Relaxed point defects in Sr6SnO8 (Fm-3m)

Each is one defect in a periodic cell, named by the atoms that it adds and removes. Nearby atoms may have rearranged, and its site needn't be the most stable one. Unless it was free, the lattice is the bulk crystal's, which may come from another functional.

Sn in place of one O atom (O31Sn5Sr24, charge +6), loosely relaxed in r2SCAN:
60
Lattice="0 10.1348 0 -10.1348 0 0 0 0 10.1348" pbc="T T T"
O -2.587 0.006 0.032
Sr -2.457 2.65 0.004
O -3.063 5.063 0
Sr -2.479 7.487 0.003
Sn -4.7 0.02 0.058
O -5.105 2.018 0.101
O -5.129 8.179 0.108
O -5.097 5.063 1.995
O -10.121 10.133 1.989
O -5.039 0.009 2.419
O -7.607 2.501 2.485
O -2.543 2.527 2.518
O -7.611 7.627 2.487
O -2.55 7.605 2.515
Sr -5.068 2.595 2.584
Sr -0.012 2.573 2.568
Sr -7.658 5.065 2.591
Sr -2.505 5.066 2.593
Sr -5.073 7.543 2.569
Sr -0.017 7.559 2.566
Sr -7.708 10.132 2.645
Sr -2.405 10.134 2.663
O -0.008 5.066 2.921
Sn -5.068 0 4.749
O -7.122 -0.001 4.997
O -3.049 -0.001 5.035
O -5.095 2.005 5.05
O -5.095 8.13 5.049
Sr -7.642 2.591 5.056
Sr -2.522 2.582 5.066
O -0.007 2.93 5.06
O -8.005 5.065 5.054
O -2.161 5.065 5.064
Sn -0.024 5.068 5.066
O -0.008 7.203 5.06
Sr -7.639 7.54 5.058
Sr -2.528 7.549 5.065
O -0.008 5.064 7.201
Sr -7.651 10.132 7.403
Sr -2.522 0.005 7.461
Sr -7.64 5.064 7.517
Sr -2.527 5.071 7.537
O -7.602 2.489 7.634
Sr -5.077 2.497 7.559
O -2.566 2.523 7.621
Sr -0.021 2.559 7.552
O -7.598 7.639 7.637
Sr -5.078 7.645 7.579
O -2.571 7.62 7.622
Sr -0.021 7.571 7.554
O -5.097 5.06 8.13
O -0.021 10.132 8.104
O -5.094 0.015 8.188
O -0.021 2.018 10.123
Sr -7.708 2.668 10.129
Sn -5.078 5.025 10.13
O -7.118 5.057 10.126
Sr -7.7 7.458 10.132
O -0.031 8.112 10.124
Sn -0.325 10.133 10.116

Sn in place of one O atom (O31Sn5Sr24, charge -2, atomic moments summing to 1 μB), loosely relaxed in r2SCAN:
60
Lattice="0 10.1348 0 -10.1348 0 0 0 0 10.1348" pbc="T T T"
Sn -9.967 -0.001 0.001
Sn -5.306 0.001 -0.001
O -0.012 2.402 0
O -7.252 5.067 -0.001
Sn -5.073 5.067 -0.001
O -2.933 5.066 -0.001
O -5.089 7.09 0.002
Sr -7.646 7.522 -0.001
Sr -2.539 7.648 0.001
O -0.013 7.727 0
O -1.841 10.133 0.001
O -5.099 5.065 2.171
O -0.013 0.001 2.403
O -7.636 2.542 2.538
Sr -5.097 2.501 2.5
O -2.568 2.535 2.535
Sr -0.039 2.522 2.522
Sr -7.625 5.068 2.543
Sr -2.559 5.065 2.513
O -7.635 7.595 2.54
Sr -5.095 7.633 2.502
O -2.567 7.597 2.538
Sr -0.038 7.612 2.521
Sr -2.537 10.133 2.487
Sr -7.647 0.001 2.612
O -0.024 5.067 2.953
O -5.09 10.132 3.044
O -7.251 0 5.068
Sn -5.073 0.001 5.067
O -2.932 0 5.069
O -5.098 2.174 5.065
Sr -7.624 2.544 5.065
Sr -2.559 2.515 5.065
O -0.024 2.953 5.067
O -8.011 5.068 5.067
O -2.181 5.068 5.067
Sn -0.039 5.067 5.067
O -0.024 7.181 5.067
Sr -7.625 7.591 5.068
Sr -2.559 7.621 5.069
O -5.098 7.962 5.069
O -5.09 0.003 7.092
O -0.024 5.067 7.182
Sr -7.647 0.002 7.521
Sr -2.536 0 7.645
O -7.636 2.542 7.592
Sr -5.096 2.502 7.632
O -2.566 2.536 7.597
Sr -0.038 2.523 7.613
Sr -7.624 5.07 7.59
Sr -2.56 5.068 7.621
O -7.636 7.596 7.593
Sr -5.097 7.634 7.634
O -2.567 7.598 7.599
Sr -0.038 7.61 7.615
O -0.012 -0.001 7.736
O -5.098 5.069 7.962
Sr -2.537 2.49 10.133
Sr -7.646 2.612 10.132
O -5.089 3.043 10.131

Sn in place of one O atom (O31Sn5Sr24, charge -4), loosely relaxed in r2SCAN:
60
Lattice="0 10.1348 0 -10.1348 0 0 0 0 10.1348" pbc="T T T"
O -2.903 5.068 0.001
O -5.102 7.043 0.016
O -0.041 7.757 0.002
Sn -9.949 10.121 0.008
Sn -5.383 10.131 0
O -5.124 5.052 2.194
Sr -5.135 2.443 2.442
O -0.044 10.131 2.373
Sr -2.604 0.003 2.461
O -2.59 2.541 2.535
Sr -0.067 2.516 2.513
Sr -7.629 5.067 2.534
Sr -2.618 5.07 2.511
O -7.677 7.583 2.549
O -2.591 7.599 2.536
Sr -0.067 7.614 2.52
Sr -5.134 7.667 2.464
Sr -7.641 0.002 2.588
O -7.681 2.557 2.551
O -0.056 5.066 2.948
O -5.107 10.116 3.085
O -7.306 -0.001 5.066
Sn -5.087 0 5.066
O -5.123 2.201 5.053
Sr -7.628 2.534 5.063
Sr -2.616 2.508 5.059
O -0.053 2.952 5.064
O -8.051 5.067 5.064
O -2.198 5.067 5.068
Sn -0.064 5.069 5.066
O -0.057 7.186 5.068
Sr -7.631 7.599 5.065
Sr -2.62 7.622 5.065
O -5.125 7.932 5.081
O -2.902 10.133 5.067
O -5.101 0.016 7.048
O -0.055 5.068 7.184
Sr -7.646 0.003 7.54
O -2.59 2.546 7.59
Sr -0.065 2.515 7.618
O -7.677 2.556 7.579
Sr -7.629 5.071 7.594
Sr -2.617 5.077 7.626
O -7.682 7.582 7.577
O -2.591 7.601 7.594
Sr -0.068 7.615 7.619
Sr -2.594 0.006 7.668
Sr -5.136 2.46 7.673
Sr -5.136 7.69 7.689
O -0.033 10.132 7.745
O -5.124 5.08 7.937
O -1.833 0.003 10.13
O -0.035 2.397 10.132
Sr -2.595 2.463 10.131
Sr -7.65 2.596 10.132
O -5.099 3.088 10.116
O -7.304 5.069 10.13
Sn -5.086 5.066 10.132
Sr -7.638 7.545 10.132
Sr -2.605 7.674 10.133

Sn in place of one O atom (O31Sn5Sr24, charge +3, atomic moments summing to 0.5 μB), loosely relaxed in r2SCAN:
60
Lattice="0 10.1348 0 -10.1348 0 0 0 0 10.1348" pbc="T T T"
O -5.118 5.099 2.044
O -10.128 10.128 2.05
O -7.624 2.51 2.513
Sr -5.09 2.527 2.523
O -2.565 2.522 2.52
Sr -0.032 2.549 2.544
Sr -2.561 5.066 2.546
O -7.636 7.609 2.516
Sr -5.098 7.567 2.545
O -2.566 7.604 2.525
Sr -0.039 7.573 2.546
Sr -2.561 10.126 2.546
Sr -7.652 5.062 2.567
Sr -7.685 10.123 2.634
O -5.116 10.117 2.85
O -0.034 5.06 2.918
Sn -5.095 10.125 4.89
O -5.117 2.048 5.094
Sr -2.558 2.545 5.064
Sr -7.651 2.574 5.065
O -0.032 2.92 5.056
O -8.03 5.06 5.055
O -2.184 5.059 5.059
Sn -0.05 5.058 5.056
O -0.029 7.194 5.059
Sr -7.651 7.55 5.064
Sr -2.552 7.576 5.064
O -5.114 8.071 5.105
O -7.186 10.129 5.074
O -3.035 10.128 5.097
O -0.028 5.06 7.192
Sr -7.649 5.063 7.546
Sr -7.688 10.124 7.458
O -7.637 2.514 7.611
Sr -5.1 2.546 7.562
O -2.569 2.532 7.602
Sr -0.041 2.548 7.57
Sr -2.55 5.072 7.576
O -7.646 7.605 7.606
Sr -5.104 7.567 7.565
O -2.565 7.604 7.597
Sr -0.044 7.575 7.574
Sr -2.567 10.131 7.564
O -5.133 10.126 7.919
O -5.113 5.106 8.068
O -10.129 10.129 8.056
Sn -5.388 10.005 10.001
O -10.129 2.053 10.125
Sr -2.561 2.547 10.123
Sr -7.683 2.64 10.127
O -5.116 2.852 10.114
Sn -5.097 4.891 10.122
O -7.188 5.08 10.124
O -3.037 5.098 10.128
Sr -7.687 7.464 10.126
Sr -2.568 7.564 10.123
O -5.133 7.925 10.126
O -10.13 8.06 10.128
O -2.286 10.126 10.126
Sn -0.243 10.122 10.12

Sn in place of one O atom (O31Sn5Sr24, charge +1, atomic moments summing to 0.6 μB), relaxed in r2SCAN:
60
Lattice="0 10.1348 0 -10.1348 0 0 0 0 10.1348" pbc="T T T"
O -5.128 5.099 2.057
O -0.04 10.132 2.364
O -7.641 2.521 2.519
Sr -5.12 2.51 2.509
O -2.615 2.536 2.532
Sr -0.069 2.524 2.521
Sr -7.684 5.063 2.549
Sr -2.551 5.069 2.524
O -7.647 7.602 2.523
Sr -5.118 7.579 2.533
O -2.607 7.598 2.534
Sr -0.067 7.604 2.522
Sr -2.519 10.131 2.49
Sr -7.721 10.127 2.613
O -0.045 5.063 2.943
O -5.126 10.118 2.871
Sn -5.104 10.124 4.905
O -5.127 2.063 5.095
Sr -2.55 2.527 5.064
Sr -7.683 2.551 5.061
O -0.044 2.947 5.061
O -8.013 5.061 5.058
O -2.211 5.064 5.061
Sn -0.058 5.062 5.059
O -0.043 7.177 5.061
Sr -7.687 7.572 5.061
Sr -2.542 7.603 5.062
O -5.126 8.053 5.09
O -7.182 10.128 5.093
O -3.053 10.131 5.117
O -0.044 5.063 7.175
Sr -5.116 7.552 7.548
Sr -7.725 10.124 7.495
O -7.646 2.525 7.6
Sr -5.117 2.536 7.575
O -2.606 2.537 7.594
Sr -0.067 2.526 7.603
Sr -7.688 5.063 7.571
Sr -2.544 5.065 7.6
O -7.653 7.594 7.593
O -2.597 7.589 7.586
Sr -0.064 7.601 7.601
Sr -2.51 10.126 7.615
O -5.137 10.102 7.838
O -0.034 10.13 7.797
O -5.127 5.093 8.05
Sn -5.271 9.977 9.974
O -0.04 2.359 10.131
Sr -2.519 2.494 10.126
Sr -7.718 2.61 10.124
O -5.124 2.871 10.116
Sn -5.105 4.906 10.12
O -7.185 5.092 10.125
O -3.053 5.118 10.128
Sr -7.725 7.496 10.123
Sr -2.513 7.617 10.123
O -5.141 7.842 10.099
O -0.035 7.798 10.128
Sn -10.024 10.129 10.127
O -1.947 10.133 10.132

Sn in place of one O atom (O31Sn5Sr24, charge +5, atomic moments summing to 0.8 μB), loosely relaxed in r2SCAN:
60
Lattice="0 10.1348 0 -10.1348 0 0 0 0 10.1348" pbc="T T T"
O -2.62 0.005 0.005
Sr -7.648 7.432 0.001
O -5.074 8.091 0.061
O -5.094 5.069 2.016
O -0.013 10.121 1.995
O -7.617 2.487 2.489
O -2.554 2.515 2.516
O -7.612 7.624 2.495
O -2.547 7.603 2.517
Sr -5.082 2.568 2.566
Sr -0.023 2.56 2.559
Sr -7.629 5.059 2.579
Sr -2.525 5.061 2.575
Sr -5.074 7.528 2.561
Sr -0.018 7.548 2.558
Sr -7.694 10.123 2.661
O -5.074 10.123 2.695
Sr -2.456 10.125 2.654
O -0.003 5.054 2.919
Sn -5.072 10.127 4.8
O -7.149 10.126 5.045
O -5.094 2.019 5.066
Sr -7.629 2.582 5.062
Sr -2.525 2.573 5.062
O -0.003 2.92 5.052
O -8.001 5.057 5.054
O -2.154 5.063 5.063
Sn -0.019 5.061 5.061
O -0.005 7.197 5.061
Sr -7.627 7.533 5.068
Sr -2.532 7.554 5.064
O -5.096 8.105 5.098
O -3.03 10.133 5.06
O -0.005 5.061 7.197
Sr -7.647 10.133 7.429
Sr -2.512 -0.001 7.457
Sr -5.074 2.561 7.526
Sr -0.018 2.558 7.547
Sr -7.627 5.065 7.531
O -7.612 2.493 7.627
O -2.547 2.52 7.604
Sr -2.532 5.067 7.555
O -7.599 7.638 7.641
Sr -5.066 7.586 7.588
O -2.55 7.614 7.611
Sr -0.013 7.566 7.567
O -5.073 0.06 8.092
O -5.096 5.097 8.105
O -0.022 10.127 8.103
O -0.013 1.999 10.12
Sr -7.693 2.662 10.126
O -5.075 2.695 10.122
Sr -2.456 2.654 10.126
Sn -5.073 4.799 10.126
O -7.15 5.048 10.124
O -3.032 5.059 10.134
Sr -2.512 7.456 10.129
O -0.023 8.103 10.127
Sn -4.792 10.092 10.094
Sn -0.344 10.119 10.117

Sn in place of one O atom (O31Sn5Sr24, charge -1, atomic moments summing to 0.5 μB), loosely relaxed in r2SCAN:
60
Lattice="0 10.1348 0 -10.1348 0 0 0 0 10.1348" pbc="T T T"
Sr -2.518 2.477 0
Sr -7.704 2.635 -0.001
O -5.137 2.8 0.013
O -3.002 5.023 0.001
O -7.203 5.069 -0.001
Sn -5.087 5.079 0.002
O -1.839 10.088 0.003
O -5.104 5.049 2.111
O -0.009 0.006 2.401
Sr -2.529 0.002 2.497
O -2.569 2.542 2.543
Sr -0.042 2.517 2.529
O -7.638 2.552 2.54
Sr -2.538 5.062 2.521
O -7.616 7.611 2.522
Sr -5.086 7.621 2.523
O -2.569 7.591 2.527
Sr -0.033 7.622 2.522
Sr -7.652 0.015 2.621
Sr -5.096 2.534 2.584
Sr -7.649 5.075 2.552
O -0.025 5.069 2.95
O -5.094 10.118 3.034
O -5.102 2.154 5.075
Sr -7.654 2.539 5.067
Sr -2.537 2.501 5.068
O -0.027 2.958 5.067
O -8.007 5.069 5.066
O -2.189 5.064 5.068
Sn -0.043 5.069 5.066
O -0.021 7.177 5.067
Sr -7.635 7.597 5.065
Sr -2.542 7.623 5.064
O -5.097 7.935 5.06
O -7.245 10.131 5.066
Sn -5.074 10.11 5.068
O -2.943 10.127 5.07
O -5.096 10.098 7.103
O -0.025 5.068 7.183
Sr -7.65 0.013 7.509
Sr -2.531 0 7.637
Sr -5.097 2.525 7.561
O -2.568 2.539 7.593
Sr -0.042 2.516 7.605
O -7.64 2.553 7.592
Sr -7.651 5.073 7.58
Sr -2.536 5.058 7.615
O -7.615 7.609 7.609
Sr -5.085 7.605 7.598
O -2.569 7.588 7.603
Sr -0.032 7.619 7.611
O -0.009 0.002 7.747
O -5.104 5.037 8.027
Sn -5.24 0.365 10.126
O -0.031 2.381 10.133
O -5.092 7.197 10.128
Sr -7.647 7.541 10.133
Sr -2.508 7.63 10.132
O -10.131 7.683 10.133
Sn -9.966 10.128 10.132

Sn in place of one O atom (O31Sn5Sr24, charge -3, atomic moments summing to 0.5 μB), loosely relaxed in r2SCAN:
60
Lattice="0 10.1348 0 -10.1348 0 0 0 0 10.1348" pbc="T T T"
O -0.009 2.399 -0.001
Sr -2.556 2.473 0.002
O -5.082 3.069 0.027
Sn -5.068 5.067 -0.001
O -2.907 5.066 0
Sr -7.625 7.543 0.003
Sr -2.559 7.667 0.002
O -0.015 7.735 0
Sn -9.956 10.132 0.003
Sn -5.329 10.133 0.002
O -5.097 5.084 2.178
O -0.015 0 2.391
Sr -5.108 7.689 2.448
Sr -2.555 0 2.472
O -7.639 2.547 2.544
Sr -5.102 2.498 2.498
O -2.572 2.541 2.543
Sr -0.042 2.52 2.52
Sr -7.615 5.074 2.536
Sr -2.574 5.076 2.511
O -2.561 7.6 2.536
Sr -0.041 7.613 2.519
O -7.655 7.584 2.55
Sr -7.627 10.132 2.598
O -0.028 5.065 2.95
O -5.081 0.029 3.077
O -7.27 0.001 5.065
Sn -5.063 0.001 5.068
O -2.895 0 5.068
O -5.094 2.193 5.084
Sr -7.612 2.541 5.072
Sr -2.572 2.514 5.079
O -0.025 2.952 5.065
O -8.021 5.068 5.066
O -2.175 5.068 5.067
Sn -0.039 5.067 5.067
O -0.027 7.182 5.069
Sr -7.613 7.596 5.061
Sr -2.572 7.622 5.06
O -5.095 7.944 5.05
O -5.08 10.107 7.059
O -0.026 5.07 7.184
Sr -7.63 0.004 7.529
O -2.559 2.531 7.602
Sr -0.039 2.522 7.615
O -7.652 2.551 7.583
Sr -7.613 5.062 7.595
Sr -2.574 5.053 7.622
O -7.637 7.589 7.588
Sr -5.1 7.638 7.635
O -2.57 7.589 7.595
Sr -0.041 7.613 7.617
O -0.008 0 7.743
Sr -5.106 2.445 7.688
Sr -2.552 10.13 7.658
O -5.097 5.051 7.955
O -1.83 0.001 10.133
Sr -7.628 2.598 10.13
O -7.267 5.069 10.132
O -5.083 7.063 10.105

Sn in place of one Sr atom (O32Sn5Sr23, charge +2), relaxed in r2SCAN:
60
Lattice="0 10.1348 0 -10.1348 0 0 0 0 10.1348" pbc="T T T"
O -5.075 2.915 0.039
O -5.073 7.199 0.005
O -8.055 0.054 0.056
O -2.093 0.056 0.056
Sn -0.007 0.056 0.055
O -0.005 8.083 0.083
O -0.007 2.294 0.346
O -5.075 5.01 2.137
O -0.007 0.346 2.292
O -7.981 2.528 2.527
Sr -5.08 2.518 2.523
O -2.159 2.53 2.527
Sn -0.007 2.527 2.527
Sr -7.613 5.066 2.491
Sr -2.538 5.065 2.49
O -7.641 7.595 2.529
Sr -5.073 7.595 2.527
O -2.504 7.596 2.529
Sr -0.006 7.573 2.522
Sr -7.625 10.123 2.57
Sr -2.527 10.125 2.57
O -0.005 4.714 2.763
O -5.075 0.035 2.913
O -0.004 2.762 4.714
O -5.075 2.138 5.015
O -8.054 5.001 5.002
O -2.092 5.001 5
Sn -0.005 5.001 4.999
O -0.007 7.107 4.97
O -5.075 7.987 5.049
Sr -7.612 2.49 5.063
Sr -2.536 2.489 5.063
Sr -7.596 7.578 5.063
Sr -2.552 7.578 5.064
O -7.202 10.118 5.075
Sn -5.075 10.118 5.067
O -2.95 10.117 5.075
O -0.006 4.969 7.104
O -5.074 0.008 7.199
O -7.642 2.53 7.592
Sr -5.074 2.529 7.6
O -2.505 2.529 7.594
Sr -0.007 2.522 7.574
Sr -7.594 5.064 7.578
Sr -2.551 5.064 7.577
O -7.634 7.598 7.597
Sr -5.073 7.597 7.594
O -2.512 7.597 7.597
Sr -0.006 7.596 7.595
Sr -7.59 10.13 7.617
Sr -2.556 10.129 7.616
O -5.073 5.052 7.984
O -0.006 0.084 8.084
Sr -7.626 2.568 10.119
Sr -2.526 2.569 10.122
O -7.202 5.073 10.118
Sn -5.075 5.069 10.116
O -2.95 5.074 10.116
Sr -7.59 7.614 10.129
Sr -2.555 7.616 10.13

Sn in place of one Sr atom (O32Sn5Sr23, charge +1, atomic moments summing to 0.9 μB), relaxed in r2SCAN:
60
Lattice="0 10.1348 0 -10.1348 0 0 0 0 10.1348" pbc="T T T"
O -8.032 0.022 0.022
O -2.119 0.022 0.022
Sn -0.008 0.019 0.019
O -5.074 2.917 0.017
O -0.007 8.037 0.044
O -0.007 2.2 0.163
O -5.073 5.035 2.134
O -0.007 0.165 2.201
O -7.761 2.527 2.528
Sr -5.075 2.528 2.526
O -2.375 2.526 2.527
Sn -0.009 2.525 2.524
Sr -7.619 5.061 2.506
Sr -2.529 5.061 2.506
O -7.63 7.595 2.529
Sr -5.074 7.594 2.527
O -2.517 7.594 2.528
Sr -0.006 7.596 2.529
Sr -7.616 10.129 2.548
Sr -2.531 10.126 2.548
O -5.074 0.019 2.916
O -0.007 4.898 2.857
O -0.007 2.857 4.895
O -5.074 2.133 5.034
O -8.031 5.035 5.033
O -2.119 5.034 5.033
Sn -0.007 5.038 5.037
O -0.007 7.155 5.014
Sr -7.619 2.507 5.062
Sr -2.53 2.507 5.063
Sr -7.597 7.585 5.064
Sr -2.55 7.586 5.063
O -5.074 7.99 5.055
O -7.205 10.121 5.067
Sn -5.075 10.124 5.061
O -2.945 10.122 5.067
O -0.007 5.014 7.153
O -5.074 10.133 7.197
O -7.63 2.527 7.596
Sr -5.073 2.528 7.591
O -2.516 2.526 7.596
Sr -0.005 2.529 7.594
Sr -7.597 5.062 7.583
Sr -2.55 5.062 7.584
O -7.621 7.595 7.596
Sr -5.074 7.595 7.595
O -2.527 7.594 7.595
Sr -0.007 7.596 7.595
Sr -7.597 10.127 7.604
Sr -2.55 10.126 7.604
O -0.007 0.044 8.038
O -5.074 5.055 7.989
Sr -7.618 2.549 10.13
Sr -2.531 2.549 10.128
O -7.204 5.067 10.121
Sn -5.075 5.062 10.124
O -2.945 5.067 10.121
O -5.074 7.196 10.133
Sr -7.597 7.605 10.128
Sr -2.55 7.605 10.127
